Relaxed surfaces of GeS2 (I41/acd)

Miller indices refer to the conventional cell with roughly a = 11.3 Å, c = 19.2 Å. A slab's termination, or an adsorbate's site, needn't be the most stable one. Unless it was free, the lattice is the bulk crystal's, which may come from another functional.

A (112) slab (32 Ge and 64 S atoms), relaxed in r2SCAN with the first 24 atoms held:
96
Lattice="12.3713 0 0 0 16.1292 0 0 0 25.9862" pbc="T T F"
Ge 7.309 0.316 12.687
Ge 1.123 11.781 12.687
S 11.796 0.422 12.921
S 5.611 11.675 12.921
S 5.132 0 13.066
S 11.318 4.032 13.066
S 5.132 8.065 13.066
S 11.318 12.097 13.066
S 2.316 13.618 13.125
S 8.502 14.608 13.125
S 2.346 2.511 13.151
S 8.532 9.586 13.151
S 8.121 2.152 13.629
S 5.061 4.454 13.56
S 8.091 5.913 13.603
S 1.905 6.184 13.603
S 11.246 7.643 13.56
S 1.935 9.945 13.629
Ge 0.217 2.326 13.741
Ge 6.403 9.77 13.741
Ge 12.177 5.738 14.221
Ge 5.991 6.359 14.221
Ge 2.958 4.348 14.264
Ge 9.143 7.749 14.264
S 10.336 0.071 6.95
S 1.403 1.553 7.01
S 7.588 10.544 7.01
S 4.151 12.026 6.95
S 4.613 3.218 7.166
S 7.69 4.601 7.233
S 1.504 7.496 7.233
S 10.798 8.879 7.166
Ge 11.495 2.065 7.398
Ge 5.309 10.032 7.398
S 6.598 2.879 7.537
S 0.412 9.218 7.537
S 10.34 12.529 7.532
S 0.934 14.031 7.52
S 7.119 14.195 7.52
S 4.155 15.697 7.532
Ge 8.187 12.337 8.11
Ge 5 13.693 8.069
Ge 11.186 14.533 8.069
Ge 2.001 15.889 8.11
Ge 4.063 4.243 9.132
Ge 10.249 7.854 9.132
S 1.844 4.361 9.24
Ge 7.247 5.662 9.192
Ge 1.061 6.434 9.192
S 8.03 7.736 9.24
S 11.259 5.895 9.371
S 5.073 6.202 9.371
S 11.349 2.255 9.774
S 5.163 9.842 9.774
Ge 6.719 2.487 10.07
Ge 0.533 9.61 10.07
S 1.923 0.058 10.343
S 8.109 12.038 10.343
S 4.739 13.514 10.285
S 10.925 14.712 10.285
S 7.62 0.535 10.451
S 1.434 11.562 10.451
S 4.591 2.621 10.57
S 10.777 9.476 10.57
Ge 12.113 0.431 10.678
S 7.976 4.195 10.69
S 1.791 7.902 10.69
Ge 5.928 11.666 10.678
Ge 11.347 12.388 15.291
Ge 2.108 13.813 15.324
Ge 8.293 14.413 15.324
Ge 5.161 15.838 15.291
Ge 8.011 1.703 15.842
Ge 1.826 10.394 15.842
S 12.277 1.921 15.89
S 6.092 10.176 15.89
S 9.223 12.488 15.957
S 6.196 13.985 15.952
S 0.01 14.241 15.952
S 3.038 15.738 15.957
S 5.852 1.494 16.428
S 12.029 5.636 16.449
S 5.843 6.461 16.449
S 12.037 10.603 16.428
S 2.916 4.041 16.509
S 9.102 8.055 16.509
S 3.058 12.147 16.453
S 9.243 16.079 16.453
Ge 0.74 3.686 16.903
Ge 6.925 8.411 16.903
S 8.573 3.525 16.967
S 2.387 8.572 16.967
Ge 10.277 4.592 18.138
Ge 4.091 7.505 18.138
S 12.268 3.458 18.893
S 6.082 8.639 18.893

A (101) slab (32 Ge and 64 S atoms), relaxed in r2SCAN:
96
Lattice="11.405 0 0 -5.7025 10.9786 0 0 0 35.3729" pbc="T T F"
S -0.492 8.279 6.936
Ge 0.858 6.653 7.494
S -0.073 4.713 7.847
S -2.822 10.201 8.44
S 2.58 7.194 8.719
Ge -1.455 8.542 8.979
S 0.453 1.395 9.356
S -2.626 6.752 9.557
Ge -1.042 5.208 9.849
Ge -4.259 10.526 10.123
S 3.687 3.352 10.242
S 5.75 8.786 10.188
S 9.103 3.485 10.419
S 0.03 9.231 10.485
Ge 1.438 7.506 10.651
Ge 10.42 1.779 11.007
S 8.82 0.23 11.152
S 0.483 5.632 11.388
S 6.125 5.347 11.838
Ge 4.314 9.447 11.769
S -3.087 10.823 11.97
Ge 4.651 3.659 12.104
S 2.921 7.779 12.266
S 5.709 1.757 12.708
S -0.031 2.236 12.958
S -2.859 7.177 13.332
Ge 0.997 0.31 13.445
S 3.099 4.21 13.648
Ge 7.102 5.542 13.815
S 5.278 9.612 13.765
S -0.451 9.349 14.245
S 8.29 3.77 14.427
Ge 6.674 2.235 14.637
Ge -1.436 7.489 15.005
S -0.006 5.78 15.114
S 2.259 0.532 15.246
S 7.961 0.533 15.287
S 5.696 6.243 15.4
Ge 4.262 4.528 15.493
Ge 0.987 9.798 15.878
S 2.592 8.26 16.082
S 5.262 2.692 16.285
S -0.442 2.414 16.699
Ge 1.434 6.463 16.679
S -2.604 7.804 16.864
Ge 0.983 0.76 17.06
S 2.856 4.847 17.191
S 5.704 9.795 17.542
S -0.002 10.246 17.831
S 8.549 4.215 18.182
Ge -0.983 8.303 18.313
S 2.604 1.259 18.509
Ge 9.971 2.6 18.694
S 0.442 6.649 18.674
S 6.143 6.371 19.088
S 8.813 0.803 19.29
Ge 4.716 10.244 19.495
Ge 7.143 4.535 19.88
S 5.709 2.82 19.973
S -2.259 8.531 20.126
S 3.444 8.53 20.086
S 0.006 3.283 20.259
Ge 1.436 1.574 20.368
Ge 4.731 6.827 20.735
S 3.115 5.293 20.946
S -5.252 10.693 21.128
Ge 4.303 3.52 21.558
S 0.425 10.429 21.608
S 8.306 4.853 21.725
Ge -0.997 8.753 21.928
S 2.859 1.886 22.041
S 0.031 6.827 22.415
S 5.696 7.306 22.665
S 8.484 1.284 23.107
Ge 6.754 5.404 23.269
S -2.615 9.218 23.403
S 5.28 3.716 23.535
Ge 1.389 10.594 23.604
S -0.483 3.431 23.985
S 2.585 8.833 24.221
Ge 0.985 7.283 24.366
Ge 9.967 1.557 24.722
S 5.672 10.81 24.888
S 2.302 5.578 24.954
S 7.718 5.711 25.131
S 5.655 0.277 25.185
Ge -1.443 9.515 25.25
Ge 1.042 3.855 25.524
S 2.626 2.311 25.816
S -0.453 7.668 26.017
Ge 1.455 0.521 26.394
S 8.825 1.869 26.654
S -2.88 9.841 26.933
S 0.073 4.35 27.525
Ge -0.858 2.41 27.878
S 0.492 0.784 28.437

A (100) slab (32 Ge and 64 S atoms), relaxed in r2SCAN:
96
Lattice="11.405 0 0 0 18.7628 0 0 0 25.305" pbc="T T F"
S 7.729 11.413 6.965
S 2.026 12.04 6.965
S 6.229 4.732 7.185
S 10.979 9.535 7.218
S 5.277 13.918 7.218
S 0.527 18.722 7.185
S 8.567 7.159 7.497
S 2.865 16.295 7.497
Ge 1.078 10.797 8.353
Ge 6.781 12.657 8.353
Ge 10.584 1.017 8.517
Ge 4.881 3.674 8.517
Ge 7.193 6.033 8.802
Ge 10.014 8.319 8.768
Ge 4.312 15.134 8.768
Ge 1.491 17.421 8.802
S 3.148 4.752 9.261
S 8.85 18.702 9.261
S 2.595 9.445 9.369
S 8.298 14.008 9.369
S 5.693 7.397 9.72
S 11.396 16.057 9.72
S 5.744 2.144 9.797
S 0.042 2.547 9.797
S 11.37 6.833 9.756
S 5.667 16.621 9.756
S 5.728 11.404 9.93
S 0.025 12.049 9.93
S 8.337 4.756 10.216
S 2.635 18.697 10.216
S 8.807 9.437 10.264
S 3.105 14.016 10.264
Ge 1.407 8.229 10.743
Ge 7.11 15.224 10.743
Ge 4.296 6.013 10.768
Ge 9.998 17.44 10.768
Ge 10.43 10.616 11.25
Ge 4.728 12.837 11.25
Ge 1.06 1.119 11.262
Ge 6.762 3.572 11.262
S 2.79 7.007 12.029
S 8.492 16.446 12.029
S 5.258 4.771 12.357
S 0.407 9.321 12.423
S 6.109 14.133 12.423
S 10.96 18.682 12.357
S 7.995 2.32 12.584
S 2.293 2.37 12.584
S 9.112 11.702 12.721
S 3.41 11.752 12.721
S 10.998 4.751 12.882
S 6.147 9.301 12.948
S 0.445 14.153 12.948
S 5.296 18.702 12.882
S 8.615 7.065 13.276
S 2.913 16.389 13.276
Ge 4.643 10.5 14.043
Ge 10.345 12.953 14.043
Ge 6.677 1.235 14.056
Ge 0.975 3.456 14.056
Ge 7.109 8.059 14.537
Ge 1.407 15.394 14.537
Ge 9.998 5.843 14.562
Ge 4.295 17.611 14.562
S 8.3 0.056 15.041
S 2.598 4.635 15.041
S 3.068 9.316 15.089
S 8.77 14.137 15.089
S 11.38 2.023 15.375
S 5.677 2.668 15.375
S 0.035 7.239 15.549
S 11.363 11.525 15.508
S 5.661 11.928 15.508
S 5.738 16.214 15.549
S 5.712 6.675 15.585
S 0.009 16.778 15.585
S 3.107 0.064 15.936
S 8.81 4.627 15.936
S 8.257 9.32 16.044
S 2.555 14.133 16.044
Ge 1.391 5.753 16.537
Ge 4.212 8.039 16.503
Ge 9.914 15.414 16.503
Ge 7.093 17.701 16.537
Ge 6.524 10.398 16.788
Ge 0.821 13.055 16.788
Ge 4.624 1.415 16.952
Ge 10.327 3.275 16.952
S 2.838 6.913 17.808
S 8.54 16.54 17.808
S 6.128 0.154 18.087
S 0.426 4.537 18.087
S 5.176 9.34 18.12
S 10.878 14.113 18.12
S 9.379 2.032 18.34
S 3.676 2.659 18.34

A (301) slab (48 Ge and 96 S atoms), relaxed in r2SCAN with the first 94 atoms held:
144
Lattice="11.405 0 0 -5.7025 28.7161 0 0 0 29.9479" pbc="T T F"
S 6.148 5.132 11.395
Ge 0.983 13.455 11.371
Ge -1.43 15.914 11.414
Ge -1.43 25.499 11.35
S 3.106 19.452 11.583
S 0 21.557 11.554
S 2.597 24.188 11.632
S 5.703 22.083 11.661
Ge 10.422 1.469 11.844
Ge -4.273 27.726 11.801
Ge 7.132 18.141 11.865
S 8.554 7.344 12.192
Ge 4.72 3.696 12.295
S -0.446 9.691 12.319
S 2.255 12.059 12.539
S 7.957 12.059 12.539
S -2.597 24.011 12.506
S 5.703 26.154 12.486
S 8.808 0.108 12.572
S 0 26.68 12.592
S -0.446 14.428 12.759
Ge 4.72 20.423 12.783
S -2.851 16.775 12.886
Ge 7.132 5.978 13.213
Ge -0.983 22.65 13.234
S 5.257 14.327 13.258
Ge 1.43 25.109 13.276
S 5.703 2.036 13.417
S -3.106 28.647 13.446
S 0 2.562 13.524
S 3.106 4.666 13.495
Ge -1.43 8.204 13.664
Ge 0.983 10.664 13.707
S 6.148 18.986 13.683
Ge 4.273 27.336 13.728
S 2.851 16.538 14.055
Ge 6.685 12.891 14.158
S 0.446 18.885 14.182
S 0 6.633 14.349
S 8.299 4.489 14.369
S 2.597 9.302 14.435
S -2.255 21.254 14.402
S 3.448 21.254 14.402
S 5.703 7.159 14.455
Ge 0.983 0.901 14.646
S 0.446 23.622 14.622
S 2.851 25.97 14.749
Ge 6.685 3.128 15.097
Ge 4.273 5.587 15.139
Ge 4.273 15.172 15.076
S 6.148 23.521 15.121
S 8.808 9.125 15.309
S 5.703 11.23 15.28
S 0 11.756 15.387
S 8.299 13.861 15.358
Ge 1.43 17.399 15.527
S 5.257 28.181 15.546
Ge 1.43 7.814 15.591
Ge -0.983 19.858 15.57
S -2.851 25.733 15.918
Ge 4.72 22.085 16.021
S -0.446 28.08 16.044
S 3.106 13.684 16.232
S 0 15.827 16.212
S 2.255 1.732 16.265
S 7.957 1.732 16.265
S 5.703 16.353 16.318
S -2.597 18.497 16.298
S 5.257 4.101 16.485
Ge -0.983 10.096 16.509
S 2.851 6.448 16.612
Ge -4.273 24.367 16.939
S -0.446 4 16.984
Ge 4.72 12.323 16.96
Ge 7.132 14.782 17.002
S 5.703 20.425 17.143
S 2.597 18.32 17.172
S 0 20.951 17.25
S 3.106 23.056 17.221
Ge 6.685 0.337 17.433
S 0.446 8.659 17.409
Ge -1.43 26.594 17.39
Ge -1.43 17.009 17.454
S 8.554 6.211 17.781
Ge 0.983 2.564 17.884
S 6.148 8.558 17.907
S 3.448 10.927 18.128
S -3.106 22.878 18.095
S 0 25.022 18.075
S 5.703 25.548 18.181
S 2.597 27.692 18.161
S 6.148 13.295 18.348
Ge 0.983 19.29 18.372
S -2.851 15.643 18.475
S -2.017 13.054 6.883
S 0.451 15.446 7.683
S 2.839 17.672 8.443
Ge -1.036 13.961 8.52
S 5.264 20.078 8.581
S 2.026 22.203 8.752
Ge 1.393 16.28 9.481
S -0.47 24.624 9.552
S 0.013 12.367 9.721
S -2.587 15.04 9.765
Ge 4.219 18.496 9.936
Ge 6.524 20.742 10.176
S -2.858 26.85 10.332
Ge 1.039 23.173 10.36
S 0.475 0.49 10.468
S 5.752 16.999 10.538
S 3.711 2.724 10.672
S 9.42 2.996 10.715
S 2.6 14.854 10.68
S -3.069 19.693 10.672
S 0.024 17.499 10.771
Ge 9.958 4.783 18.822
Ge 6.777 21.404 18.865
Ge 4.332 23.917 18.869
S 0.008 0.917 18.98
S 2.58 3.538 19.124
S -2.618 27.512 19.108
S 5.681 1.446 19.16
Ge 7.101 7.016 19.216
Ge 4.683 9.503 19.257
S -0.426 17.847 19.285
Ge 1.487 26.145 19.272
S 8.801 3.356 20.009
S 5.672 5.483 19.979
S -3.659 19.929 20.01
Ge -0.832 28.343 19.988
S -0.025 5.988 20.071
S 3.077 8.181 20.055
S 5.267 22.448 20.205
S 2.868 24.806 20.341
Ge 10.315 1.8 20.785
Ge 1.359 4.387 20.772
S 8.267 7.949 20.926
S 5.68 10.62 20.966
S 0.467 27.072 21.141
Ge 4.21 6.65 21.186
Ge 6.572 8.88 21.943
S 0.443 2.903 22.102
S 2.818 5.303 22.236
S 5.217 7.559 23.018
